Relaxed point defects in PIZn2 (Pna21)

Each is one defect in a periodic cell, named by the atoms that it adds and removes. Nearby atoms may have rearranged, and its site needn't be the most stable one. Unless it was free, the lattice is the bulk crystal's, which may come from another functional.

Li in place of one Zn atom (I12LiP12Zn23, charge -1), relaxed in r2SCAN+rVV10:
48
Lattice="-7.1577 0 6.8223 0 -8.3019 6.8223 7.1577 8.3019 6.8223" pbc="T T T"
Zn 0.301 0.685 2.231
P -0.635 -1.043 3.379
Zn 3.364 4.716 5.513
Zn -0.347 -0.656 5.603
Zn -0.779 -5.549 6.243
Zn 2.783 1.361 6.271
Zn -0.777 2.758 6.309
I 0.614 -3.145 6.72
I -2.975 -1.024 6.824
P 0.598 1.016 6.822
P 4.194 3.07 6.825
Zn -3.24 -4.795 9.028
Zn 0.25 0.565 9.026
Zn 3.87 3.471 9.046
Li 0.603 -2.999 9.473
Zn 0.769 5.524 9.633
Zn 4.353 6.896 9.63
Zn -6.38 -2.739 9.674
Zn 4.415 -1.492 9.747
Zn -2.8 -1.354 9.787
I -4.212 -7.264 10.246
P -4.203 -3.105 10.207
P 2.864 -3.04 10.223
P -0.62 -1.105 10.229
I 2.965 1.053 10.244
I 6.53 3.097 10.212
P 2.955 5.196 10.208
I -0.709 -5.273 10.265
I -4.253 1.065 10.251
I -0.605 3.109 10.258
Zn -3.911 -3.516 12.43
Zn -0.352 -0.603 12.39
Zn 3.284 4.825 12.429
Zn 2.79 1.421 13.031
Zn -4.369 -6.891 13.13
Zn -0.787 2.704 13.08
P -6.554 -7.268 13.642
I 4.205 -1.024 13.646
P 0.633 1.019 13.639
P 4.195 3.114 13.621
P -2.966 -5.182 13.663
I 0.624 -3.142 13.672
I -2.973 -1.043 13.674
I 0.626 5.172 13.654
Zn -3.268 -4.658 15.866
Zn 0.351 0.66 15.866
P -0.58 -1.037 17.053
Zn -0.309 -0.678 19.282

Li in place of one Zn atom (I12LiP12Zn23, charge +1), loosely relaxed in r2SCAN+rVV10:
48
Lattice="-7.1577 0 6.8223 0 -8.3019 6.8223 7.1577 8.3019 6.8223" pbc="T T T"
P 0.33 0.51 0.749
P -0.38 -0.666 2.518
Zn 0.328 0.306 4.46
Zn 3.152 4.75 5.621
Zn 2.74 1.503 6.531
Zn -0.989 2.641 6.455
P 0.548 0.956 6.639
P 4.216 3.155 6.816
I 0.454 -3.482 6.949
I -2.881 -1.158 6.926
Zn -0.992 -5.921 7.266
Zn -4.486 0.91 7.31
Li 1.637 -5.317 8.797
Zn 0.243 0.356 8.814
Zn -3.713 -4.921 9.001
Zn 4.071 3.623 9.032
Zn -2.905 3.642 9.12
Zn -6.387 -2.696 9.37
Zn 4.46 7.157 9.413
Zn 0.793 -2.741 9.708
Zn -2.758 -1.698 9.709
Zn 4.384 -1.361 9.687
Zn 0.963 5.777 9.759
I 2.906 1.054 10.134
P 2.981 -3.121 10.221
I -0.491 3.122 10.17
I 6.556 3.252 10.212
P 3.187 5.372 10.184
I -4.225 -7.3 10.322
P -4.354 -3.178 10.312
P -0.651 -1.105 10.272
I -0.728 -5.162 10.395
I -4.081 0.985 10.358
Zn 3.48 4.816 12.375
Zn -4.167 -3.773 12.514
Zn -0.406 -0.779 12.521
Zn 2.652 1.346 12.948
Zn -0.829 2.66 12.98
I 4.032 -1.07 13.487
I 0.69 5.058 13.454
P 0.521 0.962 13.624
I 0.53 -3.185 13.708
I -3.082 -1.161 13.675
P 4.048 3.008 13.654
P -3.223 -5.432 13.793
Zn 0.321 0.787 15.892
P -0.595 -0.93 17.107
Zn -0.401 -0.743 19.375

Li in place of one Zn atom (I12LiP12Zn23, atomic moments summing to 0.5 μB), relaxed in r2SCAN+rVV10:
48
Lattice="-7.1577 0 6.8223 0 -8.3019 6.8223 7.1577 8.3019 6.8223" pbc="T T T"
Zn 0.31 0.668 2.222
P -0.617 -1.044 3.392
Zn -0.325 -0.667 5.616
Zn 3.31 4.83 5.597
Zn -0.783 -5.565 6.229
Zn 2.796 1.417 6.251
Zn -0.809 2.725 6.317
I 0.611 -3.137 6.716
I -2.945 -1.005 6.845
P 0.624 1.022 6.816
P 4.195 3.122 6.812
Zn -3.233 -4.819 9.041
Zn 0.452 0.63 9.047
Zn 3.923 3.501 9.043
Li 0.571 -3.016 9.419
Zn -6.349 -2.727 9.666
Zn 4.415 -1.471 9.74
Zn -2.767 -1.378 9.701
Zn 0.797 5.538 9.688
Zn 4.364 6.904 9.653
P -4.167 -3.103 10.208
I -4.17 1.051 10.244
I -0.656 3.088 10.235
I 6.55 3.115 10.214
P 2.978 5.192 10.233
I -4.194 -7.258 10.263
I -0.673 -5.257 10.289
P 2.84 -2.996 10.262
P -0.614 -0.926 10.315
I 3.001 1.071 10.255
Zn -3.887 -3.473 12.438
Zn 3.279 4.823 12.459
Zn -0.29 -0.739 12.56
Zn -4.371 -6.865 13.119
Zn 2.793 1.421 13.077
Zn -0.795 2.716 13.071
P -6.545 -7.264 13.645
P 4.206 3.113 13.634
P -2.98 -5.152 13.68
I 0.626 -3.135 13.683
I -2.951 -1.015 13.669
I 4.213 -1.011 13.665
P 0.626 1.035 13.655
I 0.632 5.168 13.652
Zn -3.341 -4.674 15.885
Zn 0.361 0.675 15.889
P -0.578 -1.036 17.061
Zn -0.283 -0.687 19.29
